Relaxed structures: P6/mmm LaGa2(0001) on Fm-3m Cu(100)

5 cells of LaGa2(0001) on 12 of Cu(100), with [1-100] along [001]; the film is strained by +0.0% and −3.8% in the plane and +2.1% along its normal. The learned potential PET-MAD placed the film on the substrate, for up to three pairs of terminations. DFT then relaxed up to 6 Å on each side of the interface, with the rest of the substrate held and the rest of the film rigid, and the same atoms of each slab alone.

The interface (84 Cu, 30 Ga and 15 La atoms), relaxed in r2SCAN+rVV10:
129
Lattice="5.0479 5.0479 0 -10.0957 5.0479 0 0 0 38.4" pbc="T T F"
Cu -2.524 2.523 7.405
Cu 0 2.523 7.405
Cu 2.524 2.523 7.405
Cu -7.572 5.047 7.405
Cu -5.048 5.047 7.405
Cu -2.524 5.047 7.405
Cu 0 5.047 7.405
Cu 2.524 5.047 7.405
Cu 5.048 5.047 7.405
Cu -5.048 7.57 7.405
Cu -2.524 7.57 7.405
Cu 0 7.57 7.405
Cu -1.263 1.261 9.123
Cu 1.261 1.261 9.123
Cu -6.311 3.784 9.123
Cu -3.787 3.785 9.123
Cu -1.263 3.784 9.123
Cu 1.261 3.784 9.123
Cu 3.785 3.785 9.123
Cu -6.311 6.308 9.123
Cu -3.787 6.308 9.123
Cu -1.263 6.308 9.123
Cu 1.261 6.308 9.123
Cu -3.787 8.832 9.123
Cu 0.001 0.001 10.901
Cu -5.047 2.525 10.901
Cu -2.523 2.525 10.901
Cu 0.001 2.525 10.901
Cu 2.525 2.525 10.901
Cu -7.571 5.049 10.901
Cu -5.047 5.049 10.901
Cu -2.523 5.049 10.901
Cu 0.001 5.049 10.901
Cu 2.525 5.049 10.901
Cu -5.047 7.573 10.901
Cu -2.523 7.573 10.901
Cu -1.262 1.262 12.655
Cu 1.262 1.262 12.655
Cu -6.31 3.786 12.655
Cu -3.786 3.786 12.655
Cu -1.262 3.786 12.655
Cu 1.262 3.786 12.655
Cu 3.786 3.786 12.655
Cu -6.31 6.31 12.655
Cu -3.786 6.31 12.655
Cu -1.262 6.31 12.655
Cu 1.262 6.31 12.655
Cu -3.786 8.834 12.655
Cu -2.534 2.533 14.437
Cu 0.013 2.538 14.422
Cu 2.521 2.527 14.43
Cu 0.006 5.043 14.432
Cu 2.511 5.035 14.422
Cu -7.563 5.055 14.431
Cu -5.058 5.058 14.433
Cu -2.52 5.052 14.432
Cu -5.055 7.565 14.43
Cu -2.512 7.561 14.433
Cu -0.004 7.568 14.434
Cu -5.041 10.09 14.436
Cu -1.266 1.267 16.124
Cu 1.287 1.306 16.204
Cu -6.307 3.795 16.232
Cu -3.809 3.813 16.172
Cu -1.22 3.806 16.212
Cu 3.743 3.761 16.205
Cu -6.316 6.318 16.228
Cu -3.794 6.308 16.232
Cu -1.252 6.3 16.211
Cu 1.246 6.268 16.212
Cu -3.763 8.81 16.155
Cu 1.264 3.786 16.267
Cu -5.039 10.09 17.829
Cu -2.528 2.53 17.867
Cu -2.508 5.037 17.909
Cu -7.598 5.063 17.922
Cu -5.061 7.598 17.922
Cu 0.015 7.554 17.906
Cu -0.046 2.469 17.964
Cu 2.582 5.095 17.968
Cu -5.054 5.051 18.134
Cu -2.528 7.581 18.056
Cu 2.48 2.569 18.271
Cu 0.056 4.997 18.261
Ga -9.04 5.776 19.923
Ga -5.762 9.052 19.922
Ga -3.693 1.948 19.961
Ga -1.928 3.704 19.956
Ga -2.69 6.05 20.124
Ga -0.985 7.762 20.124
Ga -6.709 5.038 20.189
Ga -5.015 6.721 20.188
Ga 0.376 3.033 20.281
Ga 2.037 4.694 20.296
La -1.319 1.341 22.183
La -4.34 4.359 22.191
La -0.322 5.386 22.231
La -7.373 7.392 22.247
La -3.348 8.414 22.184
Ga -3.688 2.005 24.493
Ga 0.351 3.014 24.493
Ga -1.988 3.702 24.49
Ga 2.05 4.712 24.49
Ga -6.716 5.034 24.493
Ga -9.055 5.721 24.49
Ga -2.678 6.043 24.493
Ga -5.017 6.731 24.49
Ga -0.978 7.74 24.49
Ga -5.707 9.072 24.493
La -1.316 1.342 26.697
La -4.344 4.37 26.697
La -0.306 5.38 26.697
La -7.373 7.399 26.697
La -3.335 8.409 26.697
Ga -3.685 2.003 29.05
Ga 0.354 3.012 29.05
Ga -1.984 3.702 29.051
Ga 2.054 4.711 29.051
Ga -6.713 5.032 29.05
Ga -9.051 5.721 29.051
Ga -2.675 6.041 29.05
Ga -5.013 6.73 29.051
Ga -0.974 7.74 29.051
Ga -5.704 9.07 29.05
La -1.322 1.343 31.041
La -4.35 4.371 31.041
La -0.312 5.381 31.041
La -7.379 7.4 31.041
La -3.341 8.41 31.041

The strained slab of P6/mmm LaGa2(0001) alone (30 Ga and 15 La atoms), relaxed in r2SCAN+rVV10:
45
Lattice="5.0479 5.0479 0 -10.0957 5.0479 0 0 0 24" pbc="T T F"
Ga -3.683 2.01 6.516
Ga 0.356 3.02 6.516
Ga -1.992 3.709 6.517
Ga 2.047 4.719 6.517
Ga -6.711 5.039 6.517
Ga -9.059 5.729 6.517
Ga -2.673 6.049 6.516
Ga -5.021 6.738 6.517
Ga -0.982 7.748 6.517
Ga -5.702 9.078 6.516
La -1.322 1.346 8.514
La -4.351 4.374 8.514
La -0.313 5.384 8.514
La -7.38 7.403 8.514
La -3.341 8.413 8.514
Ga -3.689 2.011 10.842
Ga 0.35 3.021 10.842
Ga -1.989 3.708 10.839
Ga 2.049 4.718 10.839
Ga -6.717 5.04 10.842
Ga -9.056 5.728 10.839
Ga -2.679 6.05 10.842
Ga -5.018 6.737 10.839
Ga -0.979 7.747 10.839
Ga -5.708 9.078 10.842
La -1.317 1.348 13.047
La -4.346 4.377 13.047
La -0.307 5.386 13.047
La -7.374 7.405 13.047
La -3.336 8.415 13.047
Ga -3.686 2.009 15.4
Ga 0.352 3.019 15.4
Ga -1.985 3.708 15.401
Ga 2.053 4.718 15.401
Ga -6.715 5.038 15.4
Ga -9.052 5.727 15.401
Ga -2.676 6.048 15.4
Ga -5.014 6.737 15.401
Ga -0.975 7.746 15.401
Ga -5.705 9.076 15.4
La -1.323 1.349 17.391
La -4.351 4.378 17.391
La -0.313 5.387 17.391
La -7.38 7.407 17.391
La -3.342 8.416 17.391

The interface (84 Cu, 30 Ga and 15 La atoms), relaxed in r2SCAN+rVV10:
129
Lattice="5.0479 5.0479 0 -10.0957 5.0479 0 0 0 38.4" pbc="T T F"
Cu -2.524 2.523 7.26
Cu 0 2.523 7.26
Cu 2.524 2.523 7.26
Cu -7.572 5.047 7.26
Cu -5.048 5.047 7.26
Cu -2.524 5.047 7.26
Cu 0 5.047 7.26
Cu 2.524 5.047 7.26
Cu 5.048 5.047 7.26
Cu -5.048 7.57 7.26
Cu -2.524 7.57 7.26
Cu 0 7.57 7.26
Cu -1.263 1.261 8.978
Cu 1.261 1.261 8.978
Cu -6.311 3.784 8.978
Cu -3.787 3.785 8.978
Cu -1.263 3.784 8.978
Cu 1.261 3.784 8.978
Cu 3.785 3.785 8.978
Cu -6.311 6.308 8.978
Cu -3.787 6.308 8.978
Cu -1.263 6.308 8.978
Cu 1.261 6.308 8.978
Cu -3.787 8.832 8.978
Cu 0.001 0.001 10.756
Cu -5.047 2.525 10.756
Cu -2.523 2.525 10.756
Cu 0.001 2.525 10.756
Cu 2.525 2.525 10.756
Cu -7.571 5.049 10.756
Cu -5.047 5.049 10.756
Cu -2.523 5.049 10.756
Cu 0.001 5.049 10.756
Cu 2.525 5.049 10.756
Cu -5.047 7.573 10.756
Cu -2.523 7.573 10.756
Cu -1.262 1.262 12.51
Cu 1.262 1.262 12.51
Cu -6.31 3.786 12.51
Cu -3.786 3.786 12.51
Cu -1.262 3.786 12.51
Cu 1.262 3.786 12.51
Cu 3.786 3.786 12.51
Cu -6.31 6.31 12.51
Cu -3.786 6.31 12.51
Cu -1.262 6.31 12.51
Cu 1.262 6.31 12.51
Cu -3.786 8.834 12.51
Cu 0 0 14.285
Cu -5.046 2.524 14.285
Cu -2.521 2.521 14.288
Cu 0.013 2.538 14.285
Cu 2.523 2.524 14.292
Cu -5.044 5.043 14.292
Cu -2.524 5.048 14.285
Cu 2.51 5.036 14.285
Cu -7.556 5.061 14.285
Cu -0.004 5.052 14.292
Cu -5.061 7.558 14.284
Cu -2.526 7.574 14.287
Cu -1.255 1.259 15.988
Cu -3.771 3.772 16.049
Cu -1.275 6.325 16.046
Cu -3.787 8.839 15.985
Cu 1.304 1.304 16.063
Cu 3.742 3.743 16.058
Cu -6.286 3.806 16.067
Cu -1.243 3.807 16.068
Cu 1.251 3.796 16.117
Cu -6.301 6.299 16.116
Cu -3.809 6.287 16.064
Cu 1.241 6.288 16.066
Cu -5.047 10.091 17.621
Cu -2.482 2.48 17.703
Cu -2.567 7.612 17.695
Cu -5.043 2.522 17.878
Cu -0.023 2.487 17.878
Cu 2.523 2.526 17.93
Cu -7.607 5.024 17.878
Cu -4.996 4.993 17.86
Cu -2.526 5.057 17.873
Cu -0.057 5.101 17.854
Cu 2.569 5.073 17.864
Cu -5.023 7.614 17.859
La -3.028 3.096 20.343
La 1.044 4.077 20.331
La -6.045 6.115 20.33
La -1.974 7.095 20.344
La 0.024 0.051 20.351
Ga -0.646 2.409 22.475
Ga 3.39 3.416 22.499
Ga -7.714 4.428 22.473
Ga -3.675 5.435 22.494
Ga 0.36 6.447 22.495
Ga 1.69 1.717 22.625
Ga -5.375 3.736 22.616
Ga -1.339 4.747 22.617
Ga 2.701 5.757 22.59
Ga -4.365 7.775 22.592
La 0.006 0.035 24.825
La -3.021 3.062 24.828
La 1.017 4.075 24.829
La -6.05 6.094 24.829
La -2.014 7.105 24.828
Ga 1.68 1.714 27.074
Ga -0.659 2.401 27.071
Ga 3.379 3.411 27.071
Ga -5.387 3.733 27.074
Ga -7.726 4.42 27.071
Ga -1.349 4.742 27.074
Ga -3.688 5.43 27.071
Ga 2.689 5.752 27.074
Ga 0.35 6.439 27.071
Ga -4.378 7.771 27.074
La 0.012 0.039 29.285
La -3.017 3.067 29.285
La 1.022 4.077 29.285
La -6.045 6.096 29.285
La -2.007 7.106 29.285
Ga 1.682 1.702 31.288
Ga -0.657 2.394 31.284
Ga 3.382 3.403 31.284
Ga -5.385 3.721 31.288
Ga -7.723 4.413 31.284
Ga -1.347 4.731 31.288
Ga -3.685 5.423 31.284
Ga 2.691 5.74 31.288
Ga 0.353 6.432 31.284
Ga -4.376 7.76 31.288

The strained slab of P6/mmm LaGa2(0001) alone (30 Ga and 15 La atoms), relaxed in r2SCAN+rVV10:
45
Lattice="5.0479 5.0479 0 -10.0957 5.0479 0 0 0 24" pbc="T T F"
La -0.003 0.028 6.505
La -3.033 3.057 6.504
La 1.006 4.066 6.504
La -6.061 6.086 6.504
La -2.023 7.095 6.504
Ga 1.684 1.711 8.485
Ga -5.383 3.73 8.485
Ga -1.345 4.74 8.485
Ga 2.694 5.749 8.485
Ga -4.373 7.768 8.485
Ga -0.653 2.404 8.746
Ga 3.385 3.414 8.746
Ga -7.721 4.424 8.746
Ga -3.682 5.433 8.747
Ga 0.356 6.443 8.745
La 0.021 0.05 10.918
La -3.007 3.078 10.917
La 1.032 4.088 10.917
La -6.036 6.107 10.919
La -1.997 7.116 10.919
Ga 1.694 1.724 13.176
Ga -0.645 2.412 13.173
Ga 3.393 3.421 13.173
Ga -5.373 3.743 13.176
Ga -7.712 4.431 13.173
Ga -1.335 4.753 13.176
Ga -3.674 5.441 13.173
Ga 2.703 5.763 13.176
Ga 0.365 6.45 13.173
Ga -4.364 7.782 13.176
La 0.026 0.049 15.386
La -3.002 3.078 15.386
La 1.036 4.088 15.386
La -6.031 6.107 15.386
La -1.993 7.116 15.386
Ga 1.696 1.713 17.389
Ga -0.642 2.405 17.386
Ga 3.396 3.414 17.386
Ga -5.371 3.732 17.389
Ga -7.709 4.424 17.386
Ga -1.333 4.742 17.389
Ga -3.671 5.433 17.386
Ga 2.705 5.751 17.389
Ga 0.367 6.443 17.386
Ga -4.362 7.77 17.389
